Relaxed crystal structures

Ca2EuUN4 (I4/mmm), relaxed in r2SCAN:
{"group": "I4/mmm", "cell": {"a": 4.982, "c": 9.776}, "sites": [["Ca", "4d", 0, 0.5, 0.25], ["Eu", "2a", 0, 0, 0], ["U", "2b", 0, 0, 0.5], ["N", "4c", 0, 0.5, 0], ["N", "4e", 0, 0, 0.2942]]}

CaEuSi2N4 (I-4), relaxed in r2SCAN:
{"group": "I-4", "cell": {"a": 5.31, "c": 7.077}, "sites": [["Si", "2a", 0, 0, 0], ["Si", "2c", 0, 0.5, 0.25], ["Ca", "2b", 0, 0, 0.5], ["Eu", "2d", 0, 0.5, 0.75], ["N", "8g", 0.1364, 0.2547, 0.1206]]}

EuBeSi2N4 (P-62c), relaxed in r2SCAN:
{"group": "P-62c", "cell": {"a": 4.85, "c": 9.405}, "sites": [["Eu", "2d", "2/3", "1/3", 0.25], ["Be", "2a", 0, 0, 0], ["Si", "4f", "1/3", "2/3", 0.0699], ["N", "2c", "1/3", "2/3", 0.25], ["N", "6g", 0.3373, 0, 0]]}

EuZr2NbN4 (R-3m), relaxed in r2SCAN:
{"group": "R-3m", "cell": {"a": 3.261, "c": 32.766}, "sites": [["Eu", "3a", 0, 0, 0], ["Nb", "3b", 0, 0, 0.5], ["Zr", "6c", 0, 0, 0.2449], ["N", "6c", 0, 0, 0.1285], ["N", "6c", 0, 0, 0.3855]]}

EuHfZr2N4 (R-3m), relaxed in r2SCAN:
{"group": "R-3m", "cell": {"a": 3.279, "c": 33.087}, "sites": [["Eu", "3a", 0, 0, 0], ["Hf", "3b", 0, 0, 0.5], ["Zr", "6c", 0, 0, 0.2469], ["N", "6c", 0, 0, 0.1286], ["N", "6c", 0, 0, 0.3846]]}

EuZr2NbN4 (P63/mmc), relaxed in r2SCAN:
{"group": "P6_3/mmc", "cell": {"a": 3.208, "c": 22.514}, "sites": [["Eu", "2a", 0, 0, 0], ["Nb", "2c", "1/3", "2/3", 0.25], ["Zr", "4f", "2/3", "1/3", 0.1289], ["N", "4f", "1/3", "2/3", 0.0783], ["N", "4e", 0, 0, 0.1917]]}

EuTiNb2N4 (P-3m1), relaxed in r2SCAN:
{"group": "P-3m1", "cell": {"a": 3.079, "c": 11.037}, "sites": [["Eu", "1a", 0, 0, 0], ["Ti", "1b", 0, 0, 0.5], ["Nb", "2d", "2/3", "1/3", 0.2687], ["N", "2d", "1/3", "2/3", 0.1559], ["N", "2d", "1/3", "2/3", 0.3941]]}

EuMgMo2N4 (P-3m1), relaxed in r2SCAN:
{"group": "P-3m1", "cell": {"a": 2.978, "c": 11.289}, "sites": [["Eu", "1a", 0, 0, 0], ["Mg", "1b", 0, 0, 0.5], ["Mo", "2d", "2/3", "1/3", 0.2677], ["N", "2d", "1/3", "2/3", 0.1582], ["N", "2d", "1/3", "2/3", 0.3818]]}

EuNb2VN4 (P-3m1), relaxed in r2SCAN:
{"group": "P-3m1", "cell": {"a": 3.075, "c": 10.965}, "sites": [["Eu", "1a", 0, 0, 0], ["V", "1b", 0, 0, 0.5], ["Nb", "2d", "2/3", "1/3", 0.2684], ["N", "2d", "1/3", "2/3", 0.1552], ["N", "2d", "1/3", "2/3", 0.3938]]}

EuTiNb2N4 (P-3m1), relaxed in HSE06:
{"group": "P-3m1", "cell": {"a": 3.062, "c": 11.053}, "sites": [["Eu", "1a", 0, 0, 0], ["Ti", "1b", 0, 0, 0.5], ["Nb", "2d", "2/3", "1/3", 0.2708], ["N", "2d", "1/3", "2/3", 0.1599], ["N", "2d", "1/3", "2/3", 0.3963]]}
